Relaxed structures from a DFT study of SiH2CH3 adsorbed on Ni(111)

They can include metastable forms and reference structures, such as a clean host or a free molecule. Learned potentials proposed many of the starting structures, and made any amorphous part.

A slab (CH5Ni64Si, net moment 38.6 μB), relaxed in rev-vdW-DF2 with the first 32 atoms held:
71
Lattice="9.8909 0 0 -4.9455 8.5658 0 0 0 22.5" pbc="T T F"
Ni 0 0 6
Ni 2.473 0 6
Ni 4.946 0 6
Ni 7.418 0 6
Ni -1.236 2.141 6
Ni 1.236 2.141 6
Ni 3.709 2.141 6
Ni 6.182 2.141 6
Ni -2.473 4.283 6
Ni 0 4.283 6
Ni 2.473 4.283 6
Ni 4.946 4.283 6
Ni -3.709 6.424 6
Ni -1.236 6.424 6
Ni 1.236 6.424 6
Ni 3.709 6.424 6
Ni 0 1.428 8.019
Ni 2.473 1.428 8.019
Ni 4.946 1.428 8.019
Ni 7.418 1.428 8.019
Ni -1.236 3.569 8.019
Ni 1.236 3.569 8.019
Ni 3.709 3.569 8.019
Ni 6.182 3.569 8.019
Ni -2.473 5.71 8.019
Ni 0 5.71 8.019
Ni 2.473 5.71 8.019
Ni 4.946 5.71 8.019
Ni -3.709 7.852 8.019
Ni -1.236 7.852 8.019
Ni 1.236 7.852 8.019
Ni 3.709 7.852 8.019
Ni 1.242 0.707 10.031
Ni 3.713 0.71 10.03
Ni 6.19 0.71 10.029
Ni 8.662 0.707 10.031
Ni 0.007 2.853 10.029
Ni 2.483 2.859 10.031
Ni 4.952 2.85 10.012
Ni 7.421 2.858 10.03
Ni -1.234 4.995 10.036
Ni 1.247 4.995 10.036
Ni 3.718 5.007 10.042
Ni 6.187 5.006 10.043
Ni -2.475 7.132 10.039
Ni 0.005 7.135 10.028
Ni 2.487 7.133 10.039
Ni 4.951 7.129 10.05
Ni 0.007 0.042 12.02
Ni 2.496 0.019 12.03
Ni 4.952 0.004 12.028
Ni 7.409 0.019 12.029
Ni -1.229 2.148 12.026
Ni 1.247 2.147 12.027
Ni 3.719 2.134 12.024
Ni 6.189 2.133 12.023
Ni 4.955 4.219 12.028
Ni -2.45 4.262 12.039
Ni 0.009 4.277 12.031
Ni 2.469 4.264 12.039
Ni -1.201 6.424 12.028
Ni 1.218 6.426 12.026
Ni -3.634 6.454 12.12
Ni 3.651 6.455 12.118
Si 4.955 5.607 13.72
H -3.555 6.703 13.652
H 3.588 6.714 13.652
C 4.954 5.278 15.561
H 4.055 4.704 15.83
H 5.843 4.691 15.829
H 4.961 6.221 16.126

A slab (CH5Ni64Si, net moment 38.6 μB), relaxed in rev-vdW-DF2 with the first 32 atoms held:
71
Lattice="9.8909 0 0 -4.9455 8.5658 0 0 0 22.5" pbc="T T F"
Ni 0 0 6
Ni 2.473 0 6
Ni 4.946 0 6
Ni 7.418 0 6
Ni -1.236 2.141 6
Ni 1.236 2.141 6
Ni 3.709 2.141 6
Ni 6.182 2.141 6
Ni -2.473 4.283 6
Ni 0 4.283 6
Ni 2.473 4.283 6
Ni 4.946 4.283 6
Ni -3.709 6.424 6
Ni -1.236 6.424 6
Ni 1.236 6.424 6
Ni 3.709 6.424 6
Ni 0 1.428 8.019
Ni 2.473 1.428 8.019
Ni 4.946 1.428 8.019
Ni 7.418 1.428 8.019
Ni -1.236 3.569 8.019
Ni 1.236 3.569 8.019
Ni 3.709 3.569 8.019
Ni 6.182 3.569 8.019
Ni -2.473 5.71 8.019
Ni 0 5.71 8.019
Ni 2.473 5.71 8.019
Ni 4.946 5.71 8.019
Ni -3.709 7.852 8.019
Ni -1.236 7.852 8.019
Ni 1.236 7.852 8.019
Ni 3.709 7.852 8.019
Ni 1.245 0.719 10.039
Ni 3.715 0.718 10.038
Ni 6.187 0.71 10.031
Ni 8.664 0.711 10.031
Ni 0.017 2.848 10.044
Ni 2.479 2.845 10.05
Ni 4.942 2.846 10.043
Ni 7.425 2.85 10.03
Ni -1.227 4.988 10.03
Ni 1.24 4.989 10.021
Ni 3.718 4.989 10.021
Ni 6.184 4.987 10.031
Ni -2.467 7.138 10.029
Ni 0.005 7.136 10.032
Ni 2.48 7.13 10.03
Ni 4.954 7.136 10.033
Ni 6.219 2.132 12.028
Ni 8.636 2.135 12.027
Ni -2.465 4.279 12.029
Ni -0.001 4.297 12.029
Ni 2.481 4.346 12.03
Ni 4.961 4.295 12.031
Ni -3.7 6.41 12.028
Ni -1.229 6.411 12.028
Ni 1.242 6.426 12.028
Ni 3.722 6.425 12.029
Ni -2.462 8.518 12.017
Ni 0.026 8.536 12.033
Ni 4.94 8.536 12.032
Ni 2.483 8.552 12.029
Ni 1.179 2.102 12.116
Ni 3.786 2.099 12.112
H 1.109 1.825 13.642
H 3.865 1.823 13.638
Si 2.488 2.939 13.71
C 2.492 3.256 15.553
H 1.601 3.84 15.825
H 3.389 3.83 15.823
H 2.488 2.31 16.113
